Relaxed structures: Fm-3m K2SiF6(110) on F-43m TiCoSb(110)

1 cell of K2SiF6(110) on 2 of TiCoSb(110), with [1-10] along [001]; the film is strained by +4.5% and +4.5% in the plane and −2.6% along its normal. The learned potential PET-MAD placed the film on the substrate, for up to three pairs of terminations. DFT then relaxed up to 6 Å on each side of the interface, with the rest of the substrate held and the rest of the film rigid, and the same atoms of each slab alone.

The interface (22 Co, 42 F, 14 K, 22 Sb, 7 Si and 22 Ti atoms), relaxed in r2SCAN+rVV10:
129
Lattice="0 5.8395 0 -8.2583 0 0 0 0 56" pbc="T T F"
Sb -4.133 2.806 7.038
Sb -0.004 2.806 7.038
Co -6.198 4.296 7.385
Co -2.069 4.296 7.385
Ti -4.13 5.751 7.351
Ti -0.001 5.751 7.351
Ti -6.192 2.919 9.196
Ti -2.063 2.919 9.196
Co -4.132 1.406 9.265
Co -0.003 1.406 9.265
Sb -6.196 5.836 9.312
Sb -2.067 5.836 9.312
Sb -4.131 2.91 11.303
Sb -0.002 2.91 11.303
Ti -8.257 5.83 11.343
Ti -4.128 5.83 11.343
Co -6.195 4.369 11.354
Co -2.066 4.369 11.354
Sb -6.194 0 13.379
Sb -2.065 0 13.379
Co -4.129 1.46 13.379
Co 0 1.46 13.379
Ti -6.194 2.92 13.379
Ti -2.065 2.92 13.379
Ti -4.129 0 15.443
Ti 0 0 15.443
Sb -4.129 2.92 15.443
Sb 0 2.92 15.443
Co -6.194 4.38 15.443
Co -2.065 4.38 15.443
Sb -6.194 0 17.508
Sb -2.065 0 17.508
Co -4.129 1.46 17.508
Co 0 1.46 17.508
Ti -6.194 2.92 17.508
Ti -2.065 2.92 17.508
Ti -4.129 0 19.573
Ti 0 0 19.573
Sb -4.129 2.92 19.573
Sb 0 2.92 19.573
Co -6.194 4.38 19.573
Co -2.065 4.38 19.573
Sb -6.194 0 21.637
Sb -2.065 0 21.637
Co -4.129 1.46 21.637
Co 0 1.46 21.637
Ti -6.194 2.92 21.637
Ti -2.065 2.92 21.637
Sb -8.252 2.91 23.709
Sb -4.135 2.91 23.709
Co -6.194 4.386 23.685
Co -2.064 4.374 23.692
Ti -4.129 5.828 23.694
Ti 0 5.828 23.694
Sb -6.193 0.032 25.727
Sb -2.064 0.022 25.735
Co -4.115 1.41 25.765
Co -0.013 1.409 25.765
Ti -2.064 2.933 25.771
Ti -6.193 2.95 25.807
Co -6.194 4.264 27.583
Co -2.064 4.398 27.703
Ti -4.127 5.712 27.783
Ti -0.001 5.712 27.783
Sb -4.073 2.812 27.886
Sb -0.056 2.811 27.887
F -7.402 5.717 29.807
F -4.971 5.721 29.812
F -6.19 1.909 30.349
Si -6.19 0.368 30.928
K -4.06 3.229 31.196
K -0.059 3.231 31.195
F -6.189 4.654 31.588
F -7.415 0.797 32.025
F -4.972 0.8 32.032
F -2.056 2.047 32.937
F -2.057 4.457 32.941
Si -2.055 3.245 34.124
F -3.751 3.25 34.145
F -0.359 3.253 34.142
K -3.954 0.306 34.231
K -0.155 0.304 34.231
F -2.053 2.043 35.334
F -2.054 4.442 35.341
F -6.178 1.519 35.684
F -6.186 4.957 35.681
F -7.884 0.297 36.88
Si -6.184 0.317 36.88
F -4.479 0.335 36.88
K -8.2 3.237 36.879
K -4.168 3.236 36.882
F -6.176 1.514 38.082
F -6.188 4.954 38.075
F -2.057 2.038 38.402
F -2.049 4.439 38.405
K -4.071 0.317 39.601
K -0.039 0.316 39.604
F -3.755 3.217 39.602
Si -2.054 3.237 39.602
F -0.35 3.255 39.601
F -2.059 2.034 40.797
F -2.047 4.434 40.804
F -6.178 1.519 41.127
F -6.186 4.957 41.124
F -7.884 0.297 42.324
Si -6.184 0.317 42.324
F -4.479 0.335 42.323
K -8.2 3.237 42.323
K -4.168 3.236 42.326
F -6.176 1.514 43.526
F -6.188 4.954 43.519
F -2.051 2.038 43.937
F -2.061 4.446 43.949
K -4.089 0.318 45.073
K -0.028 0.316 45.072
F -3.756 3.23 45.124
Si -2.054 3.236 45.132
F -0.354 3.243 45.12
F -2.049 2.04 46.334
F -2.058 4.42 46.347
F -6.193 1.518 46.575
F -6.186 4.962 46.572
F -7.887 0.316 47.758
Si -6.19 0.319 47.81
F -4.494 0.324 47.765
K -8.031 3.239 47.761
K -4.351 3.237 47.766
F -6.19 4.925 48.947
F -6.194 1.549 48.95

The strained slab of Fm-3m K2SiF6(110) alone (42 F, 14 K and 7 Si atoms), relaxed in r2SCAN+rVV10:
63
Lattice="0 5.8395 0 -8.2583 0 0 0 0 32" pbc="T T F"
F -6.186 1.576 6.673
F -6.176 4.952 6.674
Si -6.181 0.344 7.809
F -7.878 0.337 7.863
F -4.483 0.351 7.861
K -8.013 3.266 7.852
K -4.348 3.262 7.851
F -6.184 1.544 9.049
F -6.175 4.984 9.049
F -2.042 2.067 9.275
F -2.051 4.454 9.272
K -4.072 0.344 10.529
K -0.025 0.342 10.53
F -3.748 3.257 10.489
Si -2.048 3.262 10.48
F -0.347 3.268 10.492
F -2.043 2.061 11.676
F -2.052 4.467 11.672
F -6.169 1.545 12.081
F -6.177 4.983 12.078
F -7.875 0.323 13.277
Si -6.175 0.343 13.277
F -4.47 0.361 13.277
K -8.191 3.263 13.276
K -4.159 3.261 13.28
F -6.167 1.54 14.479
F -6.179 4.979 14.473
F -2.048 2.063 14.799
F -2.039 4.465 14.802
K -4.062 0.343 15.998
K -0.03 0.341 16.001
F -3.746 3.243 15.999
Si -2.045 3.263 15.999
F -0.341 3.28 15.998
F -2.05 2.059 17.194
F -2.038 4.459 17.201
F -6.169 1.545 17.524
F -6.177 4.983 17.521
F -7.875 0.323 18.721
Si -6.175 0.343 18.721
F -4.47 0.361 18.72
K -8.191 3.263 18.72
K -4.159 3.261 18.723
F -6.167 1.54 19.923
F -6.179 4.979 19.916
F -2.042 2.063 20.334
F -2.052 4.472 20.346
K -4.08 0.343 21.47
K -0.019 0.342 21.469
F -3.746 3.255 21.521
Si -2.045 3.262 21.529
F -0.345 3.269 21.517
F -2.04 2.065 22.731
F -2.049 4.445 22.744
F -6.184 1.543 22.972
F -6.177 4.988 22.97
F -7.878 0.341 24.155
Si -6.181 0.345 24.207
F -4.485 0.35 24.162
K -8.022 3.264 24.158
K -4.342 3.262 24.163
F -6.185 1.575 25.347
F -6.181 4.95 25.344
